Relaxed structures from a DFT study of B at the coincidence interface of Rh(111) with Si-terminated 3C-SiC(111)

They can include metastable forms and reference structures, such as a clean host or a free molecule. Learned potentials proposed many of the starting structures, and made any amorphous part.

A slab (BC36Rh84Si36, net moment 2.4 μB), relaxed in r2SCAN with the first 30 atoms held:
157
Lattice="8.0618 4.6545 0 -8.0618 4.6545 0 0 0 36.14" pbc="T T F"
Si -5.377 3.107 14.035
Si -0.003 3.106 14.035
Si 5.372 3.107 14.035
Si -2.696 4.651 14.035
Si 2.679 4.651 14.035
Si 8.054 4.651 14.035
Si -5.374 6.2 14.035
Si 0 6.201 14.035
Si 5.375 6.201 14.035
C -4.483 4.653 14.525
C 0.892 4.653 14.525
C 6.267 4.653 14.525
C 0.892 1.55 14.658
C -1.795 3.102 14.677
C 3.579 3.101 14.677
C -1.795 6.204 14.658
C 3.579 6.204 14.658
C 0.892 7.756 14.677
Rh -3.145 2.312 16.517
Rh -0.436 2.327 16.517
Rh 2.23 2.311 16.517
Rh -7.179 4.664 16.517
Rh -1.804 4.665 16.517
Rh 3.57 4.665 16.517
Rh -3.123 6.982 16.517
Rh -0.457 6.966 16.517
Rh 2.251 6.982 16.517
Rh -4.483 4.653 16.585
Rh 0.892 4.653 16.585
Rh 6.267 4.653 16.585
B -1.795 3.101 5.518
Si -2.66 1.604 6.498
Si 2.684 1.552 6.479
Si -0.067 3.101 6.498
Si 5.368 3.101 6.479
Si -2.659 4.598 6.498
Si 2.685 4.651 6.479
Si -0.003 6.207 6.474
Si 2.681 7.755 6.474
Si -0.002 9.305 6.474
C 0.88 1.557 7.061
C 3.579 3.101 7.084
C -4.47 4.646 7.057
C 0.88 4.645 7.057
C 6.266 4.666 7.057
C -1.796 6.19 7.061
C 3.592 6.211 7.061
C 0.892 7.756 7.079
C -1.795 3.101 7.321
Si 0.885 1.552 8.987
Si 3.579 3.101 8.993
Si -4.477 4.648 8.983
Si 0.885 4.65 8.983
Si 6.268 4.66 8.983
Si -1.793 6.197 8.987
Si 3.585 6.209 8.987
Si 0.892 7.756 8.988
Si -1.795 3.101 9.106
C -0.893 1.534 9.641
C -3.603 3.104 9.641
C 1.784 3.103 9.599
C -6.27 4.655 9.592
C -0.889 4.666 9.642
C 4.479 4.655 9.599
C -3.587 6.2 9.599
C 1.788 6.2 9.592
C -0.903 7.758 9.592
Si -0.895 1.537 11.527
Si -3.6 3.103 11.527
Si 1.785 3.103 11.506
Si -6.271 4.653 11.504
Si -0.891 4.663 11.527
Si 4.478 4.654 11.506
Si -3.587 6.2 11.506
Si 1.787 6.202 11.504
Si -0.901 7.758 11.504
C -2.696 1.559 12.125
C 2.679 1.56 12.116
C -0.009 3.092 12.125
C -2.68 4.653 12.125
C 2.694 4.652 12.116
C -0.005 6.221 12.126
C -2.697 7.747 12.116
C 2.67 7.746 12.126
C 0.012 9.3 12.126
Rh 0.889 1.548 18.67
Rh -1.802 1.562 18.736
Rh -5.838 3.866 18.735
Rh -3.128 3.871 18.736
Rh -0.464 3.866 18.735
Rh 2.246 3.871 18.736
Rh 4.911 3.866 18.735
Rh -4.489 6.216 18.736
Rh -1.799 6.202 18.67
Rh 0.886 6.216 18.736
Rh 3.576 6.202 18.67
Rh -0.441 8.525 18.736
Rh -0.456 0.772 20.903
Rh -4.488 3.096 20.903
Rh -1.8 3.098 20.933
Rh 0.886 3.096 20.903
Rh 3.574 3.098 20.933
Rh -5.834 5.425 20.903
Rh -3.144 5.426 20.903
Rh -0.459 5.425 20.903
Rh 2.231 5.426 20.902
Rh 4.915 5.425 20.904
Rh -1.801 7.751 20.903
Rh 0.887 7.753 20.933
Rh -3.148 2.322 23.107
Rh -0.458 2.319 23.107
Rh 2.227 2.322 23.107
Rh -4.489 4.649 23.11
Rh 0.885 4.649 23.11
Rh 6.26 4.649 23.11
Rh -7.175 4.65 23.107
Rh -1.801 4.65 23.107
Rh 3.574 4.65 23.107
Rh -3.145 6.974 23.107
Rh -0.461 6.976 23.107
Rh 2.229 6.974 23.107
Rh -1.804 1.544 25.314
Rh 0.883 1.545 25.309
Rh -5.835 3.872 25.314
Rh -3.149 3.872 25.314
Rh -0.46 3.872 25.314
Rh 2.226 3.872 25.314
Rh 4.914 3.872 25.314
Rh -4.491 6.198 25.314
Rh -1.804 6.199 25.309
Rh 0.883 6.198 25.314
Rh 3.57 6.199 25.309
Rh -0.462 8.526 25.314
Rh -0.459 0.769 27.491
Rh -4.492 3.096 27.492
Rh -1.804 3.096 27.492
Rh 0.883 3.096 27.492
Rh 3.571 3.096 27.492
Rh -5.835 5.424 27.491
Rh -3.146 5.424 27.491
Rh -0.461 5.424 27.491
Rh 2.228 5.424 27.491
Rh 4.914 5.424 27.491
Rh -1.804 7.75 27.492
Rh 0.883 7.751 27.492
Rh -3.152 2.318 29.645
Rh -0.462 2.318 29.645
Rh 2.223 2.318 29.645
Rh -7.182 4.647 29.644
Rh -4.494 4.646 29.644
Rh -1.808 4.647 29.644
Rh 0.881 4.646 29.644
Rh 3.567 4.647 29.644
Rh 6.255 4.646 29.644
Rh -3.149 6.972 29.645
Rh -0.464 6.972 29.645
Rh 2.225 6.972 29.645

A slab (BC36Rh84Si36, net moment 3.3 μB), relaxed in r2SCAN with the first 30 atoms held:
157
Lattice="8.0618 4.6545 0 -8.0618 4.6545 0 0 0 36.14" pbc="T T F"
Si -5.377 3.107 14.035
Si -0.003 3.106 14.035
Si 5.372 3.107 14.035
Si -2.696 4.651 14.035
Si 2.679 4.651 14.035
Si 8.054 4.651 14.035
Si -5.374 6.2 14.035
Si 0 6.201 14.035
Si 5.375 6.201 14.035
C -4.483 4.653 14.525
C 0.892 4.653 14.525
C 6.267 4.653 14.525
C 0.892 1.55 14.658
C -1.795 3.102 14.677
C 3.579 3.101 14.677
C -1.795 6.204 14.658
C 3.579 6.204 14.658
C 0.892 7.756 14.677
Rh -3.145 2.312 16.517
Rh -0.436 2.327 16.517
Rh 2.23 2.311 16.517
Rh -7.179 4.664 16.517
Rh -1.804 4.665 16.517
Rh 3.57 4.665 16.517
Rh -3.123 6.982 16.517
Rh -0.457 6.966 16.517
Rh 2.251 6.982 16.517
Rh -4.483 4.653 16.585
Rh 0.892 4.653 16.585
Rh 6.267 4.653 16.585
Si 2.683 1.551 6.496
Si -0.004 3.101 6.496
Si 5.37 3.101 6.496
Si -2.69 4.653 6.496
Si 2.684 4.653 6.496
Si 8.059 4.653 6.496
Si -0.004 6.205 6.496
Si 5.37 6.205 6.496
Si 2.683 7.755 6.496
C 0.892 1.55 7.093
C -1.795 3.101 7.094
C 3.579 3.101 7.094
C -4.482 4.653 7.089
C 0.892 4.653 7.089
C 6.267 4.653 7.089
C -1.795 6.204 7.093
C 3.579 6.204 7.093
C 0.892 7.756 7.094
Si 0.892 1.55 9.001
Si -1.795 3.101 9.002
Si 3.579 3.101 9.002
Si -4.482 4.653 8.996
Si 0.892 4.653 8.996
Si 6.267 4.653 8.996
Si -1.795 6.204 9.001
Si 3.579 6.204 9.001
Si 0.892 7.756 9.002
C -0.901 1.547 9.61
C -3.588 3.104 9.61
C 1.786 3.104 9.61
C -6.271 4.653 9.61
C -0.897 4.653 9.61
C 4.478 4.653 9.61
C -3.588 6.202 9.61
C 1.787 6.202 9.61
C -0.901 7.758 9.61
Si -0.9 1.547 11.513
Si -3.588 3.103 11.512
Si 1.786 3.103 11.513
Si -6.271 4.653 11.512
Si -0.897 4.653 11.513
Si 4.478 4.653 11.513
Si -3.588 6.202 11.513
Si 1.787 6.202 11.513
Si -0.901 7.758 11.512
C -2.696 1.56 12.121
C 2.679 1.56 12.121
C -0.01 3.092 12.121
C -8.054 4.652 12.121
C -2.68 4.652 12.121
C 2.695 4.652 12.121
C -0.009 6.214 12.121
C -2.697 7.746 12.121
C 2.677 7.746 12.121
Rh 0.891 1.549 18.669
Rh -1.799 1.563 18.737
Rh -5.835 3.868 18.736
Rh -3.125 3.873 18.735
Rh -0.46 3.867 18.737
Rh 2.249 3.872 18.737
Rh 4.914 3.868 18.737
Rh -4.485 6.217 18.735
Rh -1.795 6.204 18.671
Rh 0.889 6.218 18.736
Rh 3.579 6.204 18.67
Rh -0.437 8.528 18.736
Rh -0.451 0.775 20.904
Rh -4.481 3.099 20.903
Rh -1.794 3.102 20.934
Rh 0.892 3.099 20.904
Rh 3.581 3.101 20.934
Rh -5.827 5.429 20.903
Rh -3.137 5.429 20.903
Rh -0.453 5.428 20.904
Rh 2.237 5.428 20.904
Rh 4.921 5.428 20.904
Rh -1.795 7.754 20.904
Rh 0.893 7.755 20.932
Rh -3.137 2.324 23.106
Rh -0.449 2.324 23.109
Rh 2.235 2.329 23.106
Rh -7.167 4.654 23.104
Rh -4.48 4.653 23.106
Rh -1.793 4.653 23.11
Rh 0.893 4.653 23.112
Rh 3.583 4.655 23.109
Rh 6.268 4.652 23.112
Rh -3.138 6.978 23.11
Rh -0.455 6.979 23.106
Rh 2.238 6.977 23.104
Rh -1.795 1.55 25.323
Rh 0.883 1.551 25.301
Rh -5.825 3.877 25.292
Rh -3.132 3.886 25.307
Rh -0.45 3.877 25.314
Rh 2.236 3.874 25.323
Rh 4.924 3.877 25.314
Rh -4.469 6.204 25.307
Rh -1.791 6.205 25.317
Rh 0.899 6.193 25.308
Rh 3.576 6.194 25.302
Rh -0.457 8.54 25.308
Rh -0.454 0.777 27.516
Rh -4.424 3.068 27.452
Rh -1.793 3.107 27.505
Rh 0.889 3.097 27.504
Rh 3.587 3.097 27.505
Rh -3.131 5.431 27.517
Rh -0.445 5.427 27.504
Rh 2.239 5.422 27.516
Rh 4.92 5.427 27.504
Rh -5.825 5.495 27.452
Rh 0.838 7.723 27.454
Rh -1.793 7.76 27.504
B -5.821 3.879 28.751
Rh -3.128 2.316 29.674
Rh -0.452 2.345 29.661
Rh 2.235 2.337 29.674
Rh -1.776 4.642 29.661
Rh 0.873 4.639 29.66
Rh 3.597 4.641 29.661
Rh 6.246 4.64 29.66
Rh -3.137 7 29.661
Rh -0.467 6.969 29.676
Rh -7.279 4.713 29.858
Rh -4.373 4.714 29.865
Rh 2.235 6.853 29.857

A slab (BC36Rh84Si36, net moment 7.1 μB), relaxed in r2SCAN with the first 30 atoms held:
157
Lattice="8.0618 4.6545 0 -8.0618 4.6545 0 0 0 36.14" pbc="T T F"
Si -5.377 3.107 14.035
Si -0.003 3.106 14.035
Si 5.372 3.107 14.035
Si -2.696 4.651 14.035
Si 2.679 4.651 14.035
Si 8.054 4.651 14.035
Si -5.374 6.2 14.035
Si 0 6.201 14.035
Si 5.375 6.201 14.035
C -4.483 4.653 14.525
C 0.892 4.653 14.525
C 6.267 4.653 14.525
C 0.892 1.55 14.658
C -1.795 3.102 14.677
C 3.579 3.101 14.677
C -1.795 6.204 14.658
C 3.579 6.204 14.658
C 0.892 7.756 14.677
Rh -3.145 2.312 16.517
Rh -0.436 2.327 16.517
Rh 2.23 2.311 16.517
Rh -7.179 4.664 16.517
Rh -1.804 4.665 16.517
Rh 3.57 4.665 16.517
Rh -3.123 6.982 16.517
Rh -0.457 6.966 16.517
Rh 2.251 6.982 16.517
Rh -4.483 4.653 16.585
Rh 0.892 4.653 16.585
Rh 6.267 4.653 16.585
Si 2.683 1.55 6.496
Si -0.004 3.1 6.496
Si 5.37 3.1 6.496
Si -2.69 4.652 6.496
Si 2.685 4.653 6.496
Si 8.059 4.653 6.496
Si -0.004 6.205 6.496
Si 5.371 6.205 6.496
Si 2.683 7.755 6.496
C 0.892 1.55 7.093
C -1.795 3.101 7.094
C 3.579 3.101 7.094
C -4.482 4.653 7.089
C 0.892 4.653 7.089
C 6.267 4.653 7.089
C -1.795 6.204 7.093
C 3.579 6.204 7.093
C 0.892 7.756 7.094
Si 0.892 1.55 9.001
Si -1.795 3.101 9.002
Si 3.579 3.101 9.002
Si -4.482 4.653 8.996
Si 0.892 4.653 8.996
Si 6.267 4.653 8.996
Si -1.795 6.204 9.001
Si 3.579 6.204 9.001
Si 0.892 7.756 9.002
C -0.9 1.547 9.61
C -3.588 3.104 9.61
C 1.786 3.103 9.61
C -6.271 4.653 9.61
C -0.896 4.653 9.61
C 4.478 4.653 9.61
C -3.588 6.201 9.61
C 1.787 6.201 9.61
C -0.901 7.758 9.61
Si -0.9 1.547 11.513
Si -3.588 3.103 11.512
Si 1.786 3.103 11.513
Si -6.271 4.653 11.512
Si -0.897 4.653 11.513
Si 4.478 4.653 11.513
Si -3.588 6.202 11.513
Si 1.787 6.202 11.513
Si -0.901 7.758 11.513
C -2.696 1.56 12.121
C 2.679 1.56 12.121
C -0.01 3.092 12.121
C -8.054 4.652 12.121
C -2.68 4.652 12.121
C 2.695 4.652 12.121
C -0.008 6.214 12.121
C -2.697 7.746 12.121
C 2.677 7.746 12.121
Rh 0.889 1.548 18.669
Rh -1.8 1.562 18.735
Rh -5.837 3.867 18.737
Rh -3.127 3.872 18.737
Rh -0.462 3.866 18.737
Rh 2.247 3.871 18.737
Rh 4.912 3.867 18.736
Rh -4.489 6.216 18.737
Rh -1.798 6.203 18.671
Rh 0.887 6.217 18.737
Rh 3.577 6.202 18.671
Rh -0.44 8.527 18.735
Rh -0.454 0.773 20.903
Rh -4.486 3.097 20.902
Rh -1.798 3.099 20.934
Rh 0.889 3.098 20.905
Rh 3.577 3.1 20.932
Rh -5.831 5.426 20.906
Rh -3.141 5.427 20.903
Rh -0.457 5.427 20.903
Rh 2.233 5.427 20.903
Rh 4.918 5.426 20.905
Rh -1.799 7.752 20.905
Rh 0.889 7.754 20.935
Rh -3.142 2.321 23.107
Rh -0.455 2.319 23.107
Rh 2.226 2.321 23.107
Rh -4.487 4.648 23.111
Rh 3.576 4.65 23.109
Rh -7.174 4.652 23.107
Rh -1.797 4.653 23.109
Rh 0.886 4.65 23.111
Rh 6.263 4.65 23.109
Rh -3.144 6.975 23.109
Rh -0.458 6.981 23.107
Rh 2.233 6.975 23.109
Rh -1.803 1.546 25.317
Rh 0.889 1.547 25.311
Rh -5.834 3.874 25.317
Rh -3.152 3.877 25.309
Rh -0.458 3.872 25.317
Rh 2.234 3.876 25.309
Rh 4.918 3.874 25.317
Rh -4.482 6.203 25.308
Rh -1.801 6.193 25.303
Rh 0.887 6.192 25.309
Rh 3.567 6.204 25.303
Rh -0.459 8.525 25.317
Rh -0.458 0.769 27.5
Rh -4.491 3.098 27.492
Rh -1.804 3.09 27.491
Rh 0.888 3.088 27.491
Rh 3.575 3.098 27.492
Rh -5.839 5.431 27.491
Rh -3.145 5.425 27.491
Rh -0.458 5.423 27.492
Rh 2.23 5.424 27.491
Rh 4.922 5.43 27.49
Rh -1.794 7.754 27.49
Rh 0.878 7.753 27.491
Rh -3.176 2.334 29.639
Rh 2.252 2.334 29.64
Rh -0.463 6.942 29.639
Rh -0.461 2.416 29.701
Rh -7.095 4.598 29.701
Rh 6.174 4.599 29.698
Rh -4.476 4.651 29.652
Rh -1.817 4.659 29.652
Rh 0.894 4.658 29.652
Rh 3.553 4.651 29.653
Rh -3.152 6.958 29.653
Rh 2.232 6.957 29.652
B -0.464 0.767 30.762

A slab (BC36Rh84Si36, net moment 2.3 μB), relaxed in r2SCAN with the first 30 atoms held:
157
Lattice="8.0618 4.6545 0 -8.0618 4.6545 0 0 0 36.14" pbc="T T F"
Si -5.377 3.107 14.035
Si -0.003 3.106 14.035
Si 5.372 3.107 14.035
Si -2.696 4.651 14.035
Si 2.679 4.651 14.035
Si 8.054 4.651 14.035
Si -5.374 6.2 14.035
Si 0 6.201 14.035
Si 5.375 6.201 14.035
C -4.483 4.653 14.525
C 0.892 4.653 14.525
C 6.267 4.653 14.525
C 0.892 1.55 14.658
C -1.795 3.102 14.677
C 3.579 3.101 14.677
C -1.795 6.204 14.658
C 3.579 6.204 14.658
C 0.892 7.756 14.677
Rh -3.145 2.312 16.517
Rh -0.436 2.327 16.517
Rh 2.23 2.311 16.517
Rh -7.179 4.664 16.517
Rh -1.804 4.665 16.517
Rh 3.57 4.665 16.517
Rh -3.123 6.982 16.517
Rh -0.457 6.966 16.517
Rh 2.251 6.982 16.517
Rh -4.483 4.653 16.585
Rh 0.892 4.653 16.585
Rh 6.267 4.653 16.585
Si 6.148 4.859 5.129
Si -0.042 3.071 6.504
Si 5.38 3.147 6.532
Si -2.692 4.6 6.503
Si 2.729 4.671 6.504
Si 8.014 4.668 6.532
Si -5.375 6.198 6.484
Si -0.001 6.199 6.476
Si 2.73 7.731 6.503
B 5.375 6.196 6.829
C 0.893 1.542 7.082
C -1.858 2.98 7.075
C 3.585 3.097 7.082
C 0.897 4.644 7.066
C -4.481 4.651 7.087
C -1.795 6.206 7.07
C 3.716 6.198 7.074
C 0.89 7.756 7.07
C 6.189 4.787 7.212
Si 0.891 1.547 9.001
Si -1.8 3.088 8.991
Si 3.582 3.101 9.001
Si -4.48 4.649 8.997
Si 0.894 4.65 8.98
Si -1.795 6.205 8.99
Si 3.593 6.202 8.99
Si 0.891 7.756 8.99
Si 6.257 4.67 9.055
C -0.894 1.554 9.635
C -3.588 3.103 9.616
C 1.787 3.102 9.601
C -0.898 4.65 9.591
C -6.271 4.651 9.606
C 4.469 4.65 9.635
C -3.586 6.2 9.606
C 1.79 6.201 9.591
C -0.902 7.759 9.608
Si -0.896 1.552 11.524
Si -3.588 3.103 11.513
Si 1.786 3.103 11.509
Si -6.271 4.651 11.511
Si -0.897 4.652 11.503
Si 4.471 4.652 11.524
Si -3.586 6.201 11.511
Si 1.788 6.201 11.503
Si -0.9 7.756 11.513
C -2.696 1.56 12.126
C 2.679 1.559 12.118
C -0.008 3.096 12.123
C -8.053 4.651 12.123
C -2.678 4.651 12.119
C 2.69 4.652 12.123
C -0.007 6.212 12.115
C -2.697 7.745 12.123
C 2.677 7.745 12.119
Rh 0.893 1.55 18.67
Rh -1.797 1.564 18.736
Rh -5.834 3.868 18.736
Rh -3.124 3.873 18.736
Rh -0.459 3.868 18.735
Rh 2.251 3.873 18.736
Rh 4.915 3.868 18.736
Rh -4.484 6.218 18.736
Rh -1.794 6.205 18.67
Rh 0.89 6.218 18.736
Rh 3.58 6.204 18.67
Rh -0.436 8.528 18.736
Rh -0.448 0.776 20.902
Rh -4.48 3.1 20.903
Rh -1.792 3.102 20.933
Rh 0.895 3.1 20.903
Rh 3.583 3.102 20.933
Rh -5.825 5.43 20.903
Rh -3.135 5.43 20.902
Rh -0.451 5.43 20.903
Rh 2.239 5.43 20.902
Rh 4.924 5.43 20.903
Rh -1.792 7.755 20.903
Rh 0.895 7.757 20.933
Rh -3.137 2.328 23.106
Rh -0.447 2.325 23.107
Rh 2.238 2.328 23.106
Rh -7.164 4.656 23.107
Rh -4.478 4.654 23.109
Rh -1.789 4.656 23.107
Rh 0.896 4.654 23.109
Rh 3.585 4.656 23.107
Rh 6.271 4.654 23.109
Rh -3.134 6.979 23.107
Rh -0.45 6.982 23.106
Rh 2.24 6.979 23.107
Rh -1.79 1.551 25.314
Rh 0.897 1.552 25.308
Rh -5.821 3.879 25.314
Rh -3.135 3.879 25.314
Rh -0.447 3.879 25.314
Rh 2.239 3.878 25.314
Rh 4.928 3.879 25.314
Rh -4.478 6.205 25.314
Rh -1.79 6.206 25.308
Rh 0.897 6.205 25.314
Rh 3.584 6.206 25.308
Rh -0.448 8.533 25.314
Rh -0.444 0.777 27.491
Rh -4.477 3.103 27.491
Rh -1.789 3.104 27.492
Rh 0.898 3.103 27.491
Rh 3.585 3.104 27.492
Rh -5.82 5.432 27.491
Rh -3.132 5.431 27.491
Rh -0.446 5.432 27.491
Rh 2.243 5.431 27.491
Rh 4.928 5.432 27.491
Rh -1.79 7.757 27.491
Rh 0.898 7.758 27.492
Rh -3.137 2.325 29.644
Rh -0.447 2.326 29.644
Rh 2.238 2.325 29.644
Rh -7.167 4.655 29.644
Rh -4.479 4.654 29.644
Rh -1.793 4.655 29.644
Rh 0.896 4.654 29.644
Rh 3.582 4.655 29.644
Rh 6.27 4.654 29.644
Rh -3.134 6.98 29.644
Rh -0.45 6.98 29.644
Rh 2.24 6.98 29.644

A slab (C36Rh84Si36, net moment 5.3 μB), relaxed in r2SCAN with the first 30 atoms held:
156
Lattice="8.0618 4.6545 0 -8.0618 4.6545 0 0 0 36.14" pbc="T T F"
Si -5.377 3.107 14.035
Si -0.003 3.106 14.035
Si 5.372 3.107 14.035
Si -2.696 4.651 14.035
Si 2.679 4.651 14.035
Si 8.054 4.651 14.035
Si -5.374 6.2 14.035
Si 0 6.201 14.035
Si 5.375 6.201 14.035
C -4.483 4.653 14.525
C 0.892 4.653 14.525
C 6.267 4.653 14.525
C 0.892 1.55 14.658
C -1.795 3.102 14.677
C 3.579 3.101 14.677
C -1.795 6.204 14.658
C 3.579 6.204 14.658
C 0.892 7.756 14.677
Rh -3.145 2.312 16.517
Rh -0.436 2.327 16.517
Rh 2.23 2.311 16.517
Rh -7.179 4.664 16.517
Rh -1.804 4.665 16.517
Rh 3.57 4.665 16.517
Rh -3.123 6.982 16.517
Rh -0.457 6.966 16.517
Rh 2.251 6.982 16.517
Rh -4.483 4.653 16.585
Rh 0.892 4.653 16.585
Rh 6.267 4.653 16.585
Si 2.683 1.55 6.496
Si -0.004 3.1 6.496
Si 5.37 3.1 6.496
Si -2.69 4.652 6.496
Si 2.685 4.653 6.496
Si 8.059 4.653 6.496
Si -0.004 6.205 6.496
Si 5.371 6.205 6.496
Si 2.683 7.755 6.496
C 0.892 1.55 7.093
C -1.795 3.101 7.094
C 3.579 3.101 7.094
C -4.482 4.653 7.089
C 0.892 4.652 7.089
C 6.267 4.653 7.089
C -1.795 6.204 7.093
C 3.579 6.204 7.093
C 0.892 7.755 7.094
Si 0.892 1.55 9.001
Si -1.795 3.101 9.002
Si 3.579 3.101 9.002
Si -4.482 4.653 8.996
Si 0.892 4.653 8.996
Si 6.267 4.653 8.996
Si -1.795 6.204 9.001
Si 3.579 6.204 9.001
Si 0.892 7.755 9.001
C -0.901 1.547 9.61
C -3.588 3.103 9.61
C 1.786 3.103 9.61
C -6.271 4.653 9.61
C -0.896 4.653 9.61
C 4.478 4.653 9.61
C -3.588 6.201 9.61
C 1.787 6.201 9.61
C -0.901 7.758 9.61
Si -0.9 1.547 11.513
Si -3.588 3.103 11.513
Si 1.786 3.103 11.513
Si -6.271 4.653 11.513
Si -0.897 4.653 11.513
Si 4.478 4.653 11.513
Si -3.588 6.202 11.513
Si 1.787 6.202 11.513
Si -0.901 7.758 11.512
C -2.696 1.56 12.121
C 2.679 1.56 12.121
C -0.01 3.092 12.121
C -8.054 4.652 12.121
C -2.68 4.652 12.121
C 2.695 4.652 12.121
C -0.008 6.214 12.121
C -2.697 7.746 12.121
C 2.677 7.746 12.121
Rh 0.89 1.548 18.67
Rh -1.801 1.562 18.736
Rh -5.837 3.867 18.735
Rh -3.127 3.872 18.736
Rh -0.463 3.866 18.735
Rh 2.247 3.872 18.736
Rh 4.912 3.867 18.735
Rh -4.488 6.217 18.736
Rh -1.797 6.203 18.67
Rh 0.886 6.217 18.736
Rh 3.577 6.203 18.67
Rh -0.44 8.526 18.736
Rh -0.455 0.773 20.903
Rh -4.486 3.097 20.903
Rh -1.798 3.099 20.933
Rh 0.888 3.097 20.903
Rh 3.576 3.099 20.933
Rh -5.832 5.426 20.903
Rh -3.142 5.427 20.903
Rh -0.457 5.426 20.903
Rh 2.233 5.427 20.903
Rh 4.917 5.426 20.903
Rh -1.799 7.752 20.903
Rh 0.889 7.754 20.933
Rh -3.146 2.323 23.106
Rh -0.456 2.32 23.107
Rh 2.229 2.323 23.106
Rh -4.487 4.65 23.11
Rh 0.887 4.65 23.11
Rh 6.262 4.65 23.11
Rh -7.173 4.651 23.107
Rh -1.798 4.651 23.107
Rh 3.576 4.651 23.107
Rh -3.143 6.975 23.107
Rh -0.458 6.978 23.106
Rh 2.232 6.975 23.107
Rh -1.801 1.545 25.314
Rh 0.886 1.546 25.308
Rh -5.832 3.874 25.314
Rh -3.146 3.873 25.314
Rh -0.458 3.874 25.314
Rh 2.229 3.873 25.314
Rh 4.917 3.874 25.314
Rh -4.488 6.2 25.314
Rh -1.801 6.201 25.308
Rh 0.886 6.2 25.314
Rh 3.573 6.201 25.308
Rh -0.459 8.528 25.314
Rh -0.456 0.771 27.491
Rh -4.488 3.097 27.492
Rh -1.801 3.098 27.492
Rh 0.886 3.097 27.492
Rh 3.574 3.098 27.492
Rh -5.832 5.426 27.491
Rh -3.143 5.425 27.491
Rh -0.458 5.426 27.491
Rh 2.231 5.425 27.491
Rh 4.917 5.426 27.491
Rh -1.801 7.752 27.492
Rh 0.886 7.752 27.492
Rh -3.148 2.32 29.645
Rh -0.458 2.32 29.645
Rh 2.226 2.319 29.645
Rh -7.179 4.649 29.645
Rh -4.49 4.648 29.644
Rh -1.804 4.649 29.645
Rh 0.884 4.648 29.644
Rh 3.57 4.649 29.645
Rh 6.259 4.648 29.644
Rh -3.146 6.974 29.645
Rh -0.461 6.974 29.645
Rh 2.229 6.974 29.645
